Relaxed structures: P21/m MoTe2(001) on Cmc21 Si2N2O(110)

6 cells of MoTe2(001) on 5 of Si2N2O(110), with [110] along [1-12]; the film is strained by −0.5% and −4.3% in the plane and +3.8% along its normal. The learned potential PET-MAD placed the film on the substrate, for up to three pairs of terminations. DFT then relaxed up to 6 Å on each side of the interface, with the rest of the substrate held and the rest of the film rigid, and the same atoms of each slab alone.

The interface (24 Mo, 80 N, 40 O, 80 Si and 48 Te atoms), relaxed in r2SCAN+rVV10:
272
Lattice="4.8488 5.2174 0 -14.5465 10.4348 0 0 0 44.8" pbc="T T F"
N 0.728 2.259 6.975
N -8.97 7.476 6.975
N -4.121 7.476 6.975
N 0.728 7.476 6.975
N -8.97 12.693 6.975
Si -2.618 2.621 7.392
Si 2.231 2.621 7.392
Si -7.467 7.838 7.392
Si -2.618 7.838 7.392
Si -7.467 13.056 7.392
O -2.034 4.103 7.502
O 2.815 4.103 7.502
O -11.732 9.321 7.502
O -6.883 9.321 7.502
O -2.034 9.321 7.502
N -1.668 1.462 8.134
N -6.517 6.679 8.134
N -1.668 6.679 8.134
N -11.366 11.897 8.134
N -6.517 11.897 8.134
Si 0.028 1.683 8.375
Si -4.821 6.901 8.375
Si 0.028 6.901 8.375
Si -9.67 12.118 8.375
Si -4.821 12.118 8.375
Si -7.272 5.224 8.655
Si -2.423 5.224 8.655
Si 2.426 5.224 8.655
Si -12.12 10.442 8.655
Si -7.272 10.442 8.655
N -4.104 5.407 8.943
N 0.745 5.407 8.943
N -13.801 10.624 8.943
N -8.953 10.624 8.943
N -4.104 10.624 8.943
O 0.22 2.77 9.61
O -9.477 7.987 9.61
O -4.628 7.987 9.61
O 0.22 7.987 9.61
O -9.477 13.204 9.61
Si -4.852 4.314 10.06
Si -0.003 4.314 10.06
N -6.53 4.71 10.119
N -1.681 4.71 10.119
N 3.168 4.71 10.119
Si -9.701 9.531 10.06
Si -4.852 9.531 10.06
N -11.379 9.927 10.119
N -6.53 9.927 10.119
Si -9.701 14.749 10.06
N -4.102 4.506 11.599
N 0.747 4.506 11.599
N -8.95 9.723 11.599
N -4.102 9.723 11.599
N -8.95 14.941 11.599
Si -2.429 4.879 11.663
Si 2.42 4.879 11.663
Si -12.126 10.097 11.663
Si -7.277 10.097 11.663
Si -2.429 10.097 11.663
O -7.019 6.391 12.193
O -2.17 6.391 12.193
O 2.679 6.391 12.193
O -11.867 11.609 12.193
O -7.019 11.609 12.193
N -1.675 3.775 12.754
N 3.174 3.775 12.754
N -11.373 8.992 12.754
N -6.524 8.992 12.754
N -1.675 8.992 12.754
Si -4.85 4.005 13.07
Si -0.001 4.005 13.07
Si -9.699 9.223 13.07
Si -4.85 9.223 13.07
Si -9.699 14.44 13.07
Si -2.425 2.328 13.307
Si -7.274 7.545 13.307
Si -2.425 7.545 13.307
Si -12.123 12.763 13.307
Si -7.274 12.763 13.307
N 0.749 2.558 13.623
N -8.948 7.776 13.623
N -4.1 7.776 13.623
N 0.749 7.776 13.623
N -8.948 12.993 13.623
O -4.594 5.16 14.184
O 0.255 5.16 14.184
O -14.292 10.377 14.184
O -9.443 10.377 14.184
O -4.594 10.377 14.184
Si -0.001 1.455 14.719
Si -4.85 6.672 14.719
Si -0.001 6.672 14.719
Si -9.699 11.89 14.719
Si -4.85 11.89 14.719
N -1.675 1.841 14.784
N -6.524 7.058 14.784
N -1.675 7.058 14.784
N -11.373 12.275 14.784
N -6.524 12.275 14.784
N 0.749 1.605 16.261
Si -2.425 1.991 16.326
N -8.948 6.823 16.261
N -4.1 6.823 16.261
N 0.749 6.823 16.261
Si -7.274 7.208 16.326
Si -2.425 7.208 16.326
N -8.948 12.04 16.261
Si -12.123 12.426 16.326
Si -7.274 12.426 16.326
O -2.17 3.503 16.861
O 2.679 3.503 16.861
O -11.867 8.721 16.861
O -7.019 8.721 16.861
O -2.17 8.721 16.861
N -6.524 6.105 17.422
N -1.675 6.105 17.422
N 3.174 6.105 17.422
N -11.373 11.322 17.422
N -6.524 11.322 17.422
Si -0.001 1.118 17.738
Si -4.85 6.335 17.738
Si -0.001 6.335 17.738
Si -9.699 11.553 17.738
Si -4.85 11.553 17.738
Si -2.425 4.658 17.976
Si 2.423 4.658 17.976
Si -12.123 9.875 17.976
Si -7.274 9.875 17.976
Si -2.425 9.875 17.976
N -4.1 4.888 18.292
N 0.749 4.888 18.292
N -13.797 10.106 18.292
N -8.948 10.106 18.292
N -4.1 10.106 18.292
O 0.255 2.272 18.852
O -9.443 7.489 18.852
O -4.594 7.489 18.852
O 0.255 7.489 18.852
O -9.443 12.707 18.852
Si -4.849 3.778 19.387
Si -0.008 3.787 19.382
Si -9.704 9.001 19.383
Si -4.852 9.002 19.378
N -11.379 9.355 19.441
N -1.671 9.379 19.449
Si -9.706 14.219 19.39
N -1.683 4.159 19.451
N 3.17 4.184 19.458
N -6.525 9.399 19.46
N -4.104 3.912 20.939
N 0.732 4 20.923
N -8.962 9.197 20.934
N -4.087 9.162 20.912
N -8.956 14.379 20.94
Si -2.437 4.363 20.992
Si 2.411 4.401 20.993
Si -12.133 9.59 20.97
Si -7.284 9.605 20.995
Si -2.41 9.572 20.99
O -11.927 11.164 21.313
O -7.083 5.917 21.412
O -2.251 5.922 21.41
O 2.619 5.936 21.477
O -7.097 11.152 21.47
N -1.699 3.3 22.138
N -11.387 8.531 22.129
N -6.52 8.505 22.109
N -1.664 8.492 22.133
N -11.383 13.738 22.106
Si -0.014 3.496 22.389
Si 0.021 8.633 22.422
Si -9.703 8.728 22.415
Si -4.836 8.673 22.366
Si -9.708 13.927 22.424
Si -7.234 7.002 22.646
Si -12.132 12.225 22.553
Si -2.401 1.795 22.714
Si -2.373 6.977 22.669
Si -7.276 12.256 22.693
N 0.728 2.014 22.822
N -4.074 7.249 22.94
N -8.918 7.277 22.934
N -8.966 12.48 23.017
N 0.762 7.219 23.074
O -4.407 4.597 23.516
O -4.458 9.833 23.478
O 0.381 4.561 23.579
O -9.324 9.839 23.575
Si -5.007 11.32 23.645
O -9.316 15.051 23.568
Si -4.998 6.071 23.676
Si -0.093 0.917 23.8
Si -9.913 11.322 23.815
Si -0.131 6.052 23.978
N -6.535 6.379 24.031
N -11.499 11.595 23.954
N -1.651 1.243 24.108
N -1.714 6.392 24.072
N -6.508 11.694 24.068
Te -2.342 3.01 26.241
Te 1.017 1.924 26.283
Te -0.749 9.086 26.451
Te -3.896 9.924 26.645
Te -10.112 11.553 26.593
Te -7.046 10.614 26.738
Te 0.15 5.557 26.773
Te 3.441 4.544 26.886
Te -3.222 6.404 26.959
Te -7.788 14.083 27.09
Te -6.347 7.251 27.218
Te -9.462 8.035 27.239
Mo -0.521 3.111 28.17
Mo -11.787 12.68 28.331
Mo -3.738 4.01 28.358
Mo 2.182 6.562 28.37
Mo -1.09 7.407 28.5
Mo -13.938 10.877 28.496
Mo -2.072 10.07 28.577
Mo -10.642 10.021 28.741
Mo -5.257 10.928 28.712
Mo -8.437 11.815 28.655
Mo -4.291 8.29 28.777
Mo -7.47 9.151 28.928
Te 1.526 4.223 29.805
Te -1.631 5.026 29.869
Te -9.797 13.833 30.003
Te -4.844 5.869 30.119
Te -6.479 12.948 30.238
Te -8.081 6.752 30.291
Te -0.895 1.592 30.383
Te 0.773 7.557 30.441
Te -12.234 11.185 30.554
Te -2.405 8.375 30.661
Te -8.968 10.286 30.829
Te -5.655 9.311 30.863
Te 3.058 3.296 33.787
Te -0.175 4.166 33.787
Te -3.407 5.035 33.787
Te -6.64 5.905 33.787
Te -5.024 11.992 33.787
Te -8.256 12.861 33.787
Te 0.632 0.699 34.364
Te 2.248 6.786 34.364
Te -0.985 7.655 34.364
Te -4.217 8.525 34.364
Te -7.45 9.394 34.364
Te -10.682 10.264 34.364
Mo 1.26 3.065 35.773
Mo -1.972 3.935 35.773
Mo -5.205 4.805 35.773
Mo -3.589 10.892 35.773
Mo -6.821 11.761 35.773
Mo -10.054 12.631 35.773
Mo 3.452 4.833 35.966
Mo 0.22 5.703 35.966
Mo -3.013 6.572 35.966
Mo -6.245 7.442 35.966
Mo -9.478 8.311 35.966
Mo -12.711 9.181 35.966
Te -0.77 1.986 37.393
Te 0.846 8.073 37.393
Te -2.386 8.943 37.393
Te -5.619 9.812 37.393
Te -8.851 10.682 37.393
Te -12.084 11.551 37.393
Te 1.656 4.605 37.947
Te -1.577 5.474 37.947
Te -4.809 6.344 37.947
Te -8.042 7.214 37.947
Te -6.426 13.301 37.947
Te -9.658 14.17 37.947

The strained slab of P21/m MoTe2(001) alone (24 Mo and 48 Te atoms), relaxed in r2SCAN+rVV10:
72
Lattice="4.8488 5.2174 0 -14.5465 10.4348 0 0 0 25.6" pbc="T T F"
Te 0.954 2.079 7.111
Te -2.278 2.949 7.11
Te -0.662 9.036 7.11
Te -3.895 9.906 7.11
Te -7.128 10.776 7.11
Te -10.36 11.645 7.11
Te 3.36 4.618 7.644
Te 0.128 5.488 7.644
Te -3.105 6.357 7.644
Te -6.337 7.227 7.644
Te -9.57 8.096 7.644
Te -7.954 14.183 7.644
Mo -0.498 3.138 9.101
Mo -3.73 4.008 9.1
Mo -2.114 10.095 9.1
Mo -5.347 10.965 9.1
Mo -8.58 11.834 9.1
Mo -11.812 12.703 9.101
Mo 2.164 6.559 9.244
Mo -1.068 7.429 9.244
Mo -4.301 8.299 9.244
Mo -7.534 9.168 9.244
Mo -10.767 10.038 9.244
Mo -13.999 10.907 9.244
Te 1.54 4.214 10.694
Te -1.692 5.084 10.693
Te -4.925 5.953 10.693
Te -8.158 6.823 10.693
Te -6.542 12.91 10.693
Te -9.774 13.779 10.694
Te -0.905 1.527 11.238
Te 0.711 7.614 11.238
Te -2.522 8.484 11.238
Te -5.754 9.353 11.238
Te -8.987 10.223 11.238
Te -12.219 11.092 11.239
Te -0.243 4.03 14.319
Te -3.476 4.9 14.319
Te -6.708 5.77 14.319
Te -5.092 11.857 14.319
Te -8.324 12.726 14.319
Te -11.557 13.596 14.319
Te 2.18 6.65 14.896
Te -1.053 7.52 14.896
Te -4.285 8.389 14.896
Te -7.518 9.259 14.896
Te -10.751 10.129 14.896
Te -13.983 10.998 14.896
Mo 1.192 2.93 16.305
Mo -2.041 3.8 16.305
Mo -5.273 4.669 16.305
Mo -3.657 10.756 16.305
Mo -6.889 11.626 16.305
Mo -10.122 12.495 16.305
Mo 3.384 4.698 16.498
Mo 0.151 5.567 16.498
Mo -3.081 6.437 16.498
Mo -6.314 7.307 16.498
Mo -9.546 8.176 16.498
Mo -7.93 14.263 16.498
Te -0.838 1.851 17.925
Te 0.778 7.938 17.925
Te -2.454 8.807 17.925
Te -5.687 9.677 17.925
Te -8.92 10.547 17.925
Te -12.152 11.416 17.925
Te 1.588 4.47 18.479
Te -1.645 5.339 18.479
Te -4.878 6.209 18.479
Te -8.11 7.078 18.479
Te -6.494 13.165 18.479
Te -9.726 14.035 18.479

The interface (24 Mo, 80 N, 40 O, 80 Si and 48 Te atoms), relaxed in r2SCAN+rVV10:
272
Lattice="4.8488 5.2174 0 -14.5465 10.4348 0 0 0 44.8" pbc="T T F"
N 0.728 2.259 6.974
N -8.97 7.476 6.974
N -4.121 7.476 6.974
N 0.728 7.476 6.974
N -8.97 12.693 6.974
Si -2.618 2.621 7.391
Si 2.231 2.621 7.391
Si -7.467 7.838 7.391
Si -2.618 7.838 7.391
Si -7.467 13.056 7.391
O -2.034 4.103 7.501
O 2.815 4.103 7.501
O -11.732 9.321 7.501
O -6.883 9.321 7.501
O -2.034 9.321 7.501
N -1.668 1.462 8.133
N -6.517 6.679 8.133
N -1.668 6.679 8.133
N -11.366 11.897 8.133
N -6.517 11.897 8.133
Si 0.028 1.683 8.374
Si -4.821 6.901 8.374
Si 0.028 6.901 8.374
Si -9.67 12.118 8.374
Si -4.821 12.118 8.374
Si -7.272 5.224 8.653
Si -2.423 5.224 8.653
Si 2.426 5.224 8.653
Si -12.12 10.442 8.653
Si -7.272 10.442 8.653
N -4.104 5.407 8.942
N 0.745 5.407 8.942
N -13.801 10.624 8.942
N -8.953 10.624 8.942
N -4.104 10.624 8.942
O 0.22 2.77 9.609
O -9.477 7.987 9.609
O -4.628 7.987 9.609
O 0.22 7.987 9.609
O -9.477 13.204 9.609
Si -4.852 4.314 10.059
Si -0.003 4.314 10.059
N -6.53 4.71 10.118
N -1.681 4.71 10.118
N 3.168 4.71 10.118
Si -9.701 9.531 10.059
Si -4.852 9.531 10.059
N -11.379 9.927 10.118
N -6.53 9.927 10.118
Si -9.701 14.749 10.059
N -4.102 4.506 11.598
N 0.747 4.506 11.598
N -8.95 9.723 11.598
N -4.102 9.723 11.598
N -8.95 14.941 11.598
Si -2.429 4.879 11.661
Si 2.42 4.879 11.661
Si -12.126 10.097 11.661
Si -7.277 10.097 11.661
Si -2.429 10.097 11.661
O -7.019 6.391 12.192
O -2.17 6.391 12.192
O 2.679 6.391 12.192
O -11.867 11.609 12.192
O -7.019 11.609 12.192
N -1.675 3.775 12.752
N 3.174 3.775 12.752
N -11.373 8.992 12.752
N -6.524 8.992 12.752
N -1.675 8.992 12.752
Si -4.85 4.005 13.068
Si -0.001 4.005 13.068
Si -9.699 9.223 13.068
Si -4.85 9.223 13.068
Si -9.699 14.44 13.068
Si -2.425 2.328 13.306
Si -7.274 7.545 13.306
Si -2.425 7.545 13.306
Si -12.123 12.763 13.306
Si -7.274 12.763 13.306
N 0.749 2.558 13.622
N -8.948 7.776 13.622
N -4.1 7.776 13.622
N 0.749 7.776 13.622
N -8.948 12.993 13.622
O -4.594 5.16 14.183
O 0.255 5.16 14.183
O -14.292 10.377 14.183
O -9.443 10.377 14.183
O -4.594 10.377 14.183
Si -0.001 1.455 14.718
Si -4.85 6.672 14.718
Si -0.001 6.672 14.718
Si -9.699 11.89 14.718
Si -4.85 11.89 14.718
N -1.675 1.841 14.783
N -6.524 7.058 14.783
N -1.675 7.058 14.783
N -11.373 12.275 14.783
N -6.524 12.275 14.783
N 0.749 1.605 16.26
Si -2.425 1.991 16.325
N -8.948 6.823 16.26
N -4.1 6.823 16.26
N 0.749 6.823 16.26
Si -7.274 7.208 16.325
Si -2.425 7.208 16.325
N -8.948 12.04 16.26
Si -12.123 12.426 16.325
Si -7.274 12.426 16.325
O -2.17 3.503 16.86
O 2.679 3.503 16.86
O -11.867 8.721 16.86
O -7.019 8.721 16.86
O -2.17 8.721 16.86
N -6.524 6.105 17.421
N -1.675 6.105 17.421
N 3.174 6.105 17.421
N -11.373 11.322 17.421
N -6.524 11.322 17.421
Si -0.001 1.118 17.737
Si -4.85 6.335 17.737
Si -0.001 6.335 17.737
Si -9.699 11.553 17.737
Si -4.85 11.553 17.737
Si -2.425 4.658 17.975
Si 2.423 4.658 17.975
Si -12.123 9.875 17.975
Si -7.274 9.875 17.975
Si -2.425 9.875 17.975
N -4.1 4.888 18.291
N 0.749 4.888 18.291
N -13.797 10.106 18.291
N -8.948 10.106 18.291
N -4.1 10.106 18.291
O 0.255 2.272 18.851
O -9.443 7.489 18.851
O -4.594 7.489 18.851
O 0.255 7.489 18.851
O -9.443 12.707 18.851
Si -4.849 3.778 19.386
Si -0.008 3.787 19.381
Si -9.704 9.001 19.382
Si -4.852 9.002 19.377
N -11.379 9.355 19.439
N -1.671 9.379 19.448
Si -9.706 14.219 19.389
N -1.683 4.159 19.45
N 3.17 4.184 19.457
N -6.525 9.399 19.459
N -4.104 3.911 20.938
N 0.732 4 20.922
N -8.962 9.198 20.933
N -4.087 9.162 20.911
N -8.956 14.379 20.939
Si -2.437 4.363 20.991
Si 2.411 4.401 20.992
Si -12.133 9.59 20.968
Si -7.284 9.605 20.994
Si -2.41 9.571 20.988
O -11.926 11.164 21.312
O -7.083 5.917 21.411
O -2.252 5.921 21.41
O 2.619 5.936 21.476
O -7.096 11.152 21.469
N -1.698 3.299 22.136
N -11.387 8.531 22.127
N -6.52 8.505 22.107
N -1.664 8.491 22.132
N -11.383 13.738 22.105
Si -0.013 3.495 22.388
Si 0.022 8.632 22.421
Si -9.704 8.728 22.413
Si -4.836 8.673 22.366
Si -9.707 13.927 22.423
Si -7.235 7.001 22.644
Si -12.131 12.225 22.552
Si -2.4 1.794 22.713
Si -2.373 6.976 22.669
Si -7.276 12.256 22.692
N 0.729 2.013 22.82
N -4.074 7.249 22.94
N -8.918 7.277 22.931
N -8.967 12.479 23.015
N 0.763 7.218 23.073
O -4.407 4.596 23.515
O -4.46 9.833 23.477
O 0.382 4.56 23.577
O -9.324 9.838 23.574
Si -5.009 11.321 23.642
O -9.315 15.05 23.567
Si -4.999 6.071 23.674
Si -0.091 0.916 23.8
Si -9.912 11.322 23.815
Si -0.13 6.051 23.976
N -6.536 6.378 24.029
N -11.498 11.595 23.953
N -1.65 1.242 24.106
N -1.713 6.392 24.071
N -6.508 11.696 24.067
Te -2.335 3.002 26.24
Te 1.023 1.915 26.278
Te -0.739 9.078 26.453
Te -3.884 9.911 26.646
Te -10.103 11.543 26.59
Te -7.034 10.601 26.735
Te 0.157 5.55 26.772
Te 3.447 4.535 26.881
Te -3.212 6.395 26.962
Te -7.779 14.074 27.085
Te -6.335 7.24 27.22
Te -9.451 8.024 27.236
Mo -0.513 3.101 28.167
Mo -11.782 12.671 28.326
Mo -3.728 4.001 28.36
Mo 2.189 6.553 28.369
Mo -1.079 7.398 28.502
Mo -13.932 10.867 28.491
Mo -2.061 10.06 28.58
Mo -8.426 11.805 28.649
Mo -10.632 10.011 28.736
Mo -5.247 10.918 28.711
Mo -4.279 8.28 28.78
Mo -7.459 9.141 28.927
Te 1.535 4.212 29.802
Te -1.62 5.016 29.87
Te -9.788 13.822 29.997
Te -4.834 5.859 30.122
Te -6.47 12.939 30.234
Te -8.073 6.743 30.29
Te -0.886 1.581 30.38
Te 0.783 7.546 30.443
Te -12.225 11.175 30.548
Te -2.395 8.365 30.665
Te -8.959 10.278 30.825
Te -5.646 9.303 30.863
Te -0.165 4.155 33.783
Te -3.397 5.025 33.783
Te -6.63 5.894 33.783
Te -5.014 11.981 33.783
Te -8.246 12.851 33.783
Te -11.479 13.72 33.783
Te 2.257 6.769 34.364
Te -0.975 7.639 34.364
Te -4.208 8.508 34.364
Te -7.44 9.378 34.364
Te -10.673 10.248 34.364
Te -13.905 11.117 34.364
Mo 1.272 3.056 35.77
Mo -1.961 3.926 35.77
Mo -5.193 4.795 35.77
Mo -3.577 10.883 35.77
Mo -6.81 11.752 35.77
Mo -10.042 12.622 35.77
Mo 3.474 4.822 35.968
Mo 0.242 5.691 35.968
Mo -2.991 6.561 35.968
Mo -6.224 7.431 35.968
Mo -9.456 8.3 35.968
Mo -12.689 9.17 35.968
Te -0.749 1.967 37.39
Te 0.867 8.054 37.39
Te -2.366 8.924 37.39
Te -5.598 9.793 37.39
Te -8.831 10.663 37.39
Te -12.063 11.533 37.39
Te 1.679 4.588 37.946
Te -1.553 5.457 37.946
Te -4.786 6.327 37.946
Te -8.018 7.197 37.946
Te -6.402 13.284 37.946
Te -9.635 14.153 37.946

The strained slab of P21/m MoTe2(001) alone (24 Mo and 48 Te atoms), relaxed in r2SCAN+rVV10:
72
Lattice="4.8488 5.2174 0 -14.5465 10.4348 0 0 0 25.6" pbc="T T F"
Te 0.968 2.048 7.11
Te -2.265 2.918 7.11
Te -0.649 9.005 7.11
Te -3.881 9.874 7.111
Te -7.114 10.744 7.11
Te -10.347 11.613 7.109
Te 3.374 4.586 7.643
Te 0.141 5.457 7.644
Te -3.091 6.326 7.644
Te -6.323 7.195 7.644
Te -9.556 8.064 7.644
Te -7.94 14.151 7.644
Mo -0.484 3.107 9.1
Mo -3.717 3.976 9.1
Mo -2.1 10.063 9.1
Mo -5.334 10.933 9.1
Mo -8.567 11.802 9.1
Mo -11.798 12.672 9.099
Mo 2.179 6.528 9.244
Mo -1.055 7.397 9.245
Mo -4.287 8.267 9.245
Mo -7.519 9.136 9.245
Mo -10.752 10.006 9.244
Mo -13.987 10.876 9.244
Te 1.554 4.182 10.693
Te -1.679 5.052 10.693
Te -4.911 5.922 10.693
Te -8.144 6.791 10.693
Te -6.528 12.878 10.692
Te -9.761 13.748 10.692
Te -0.891 1.496 11.239
Te 0.725 7.582 11.238
Te -2.508 8.453 11.239
Te -5.74 9.322 11.239
Te -8.973 10.191 11.238
Te -12.206 11.061 11.238
Te -0.23 4.013 14.317
Te -3.462 4.882 14.317
Te -6.695 5.752 14.317
Te -5.079 11.839 14.317
Te -8.311 12.708 14.317
Te -11.544 13.578 14.317
Te 2.193 6.627 14.899
Te -1.04 7.496 14.899
Te -4.272 8.366 14.899
Te -7.505 9.235 14.899
Te -10.738 10.105 14.899
Te -13.97 10.975 14.899
Mo 1.207 2.914 16.304
Mo -2.026 3.783 16.304
Mo -5.258 4.653 16.304
Mo -3.642 10.74 16.304
Mo -6.874 11.609 16.304
Mo -10.107 12.479 16.304
Mo 3.409 4.679 16.502
Mo 0.177 5.549 16.502
Mo -3.056 6.418 16.502
Mo -6.288 7.288 16.502
Mo -9.521 8.157 16.502
Mo -7.904 14.244 16.502
Te -0.814 1.825 17.924
Te 0.802 7.912 17.924
Te -2.43 8.781 17.924
Te -5.663 9.651 17.924
Te -8.896 10.52 17.924
Te -12.128 11.39 17.924
Te 1.615 4.445 18.48
Te -1.618 5.315 18.48
Te -4.851 6.184 18.48
Te -8.083 7.054 18.48
Te -6.467 13.141 18.48
Te -9.699 14.01 18.48
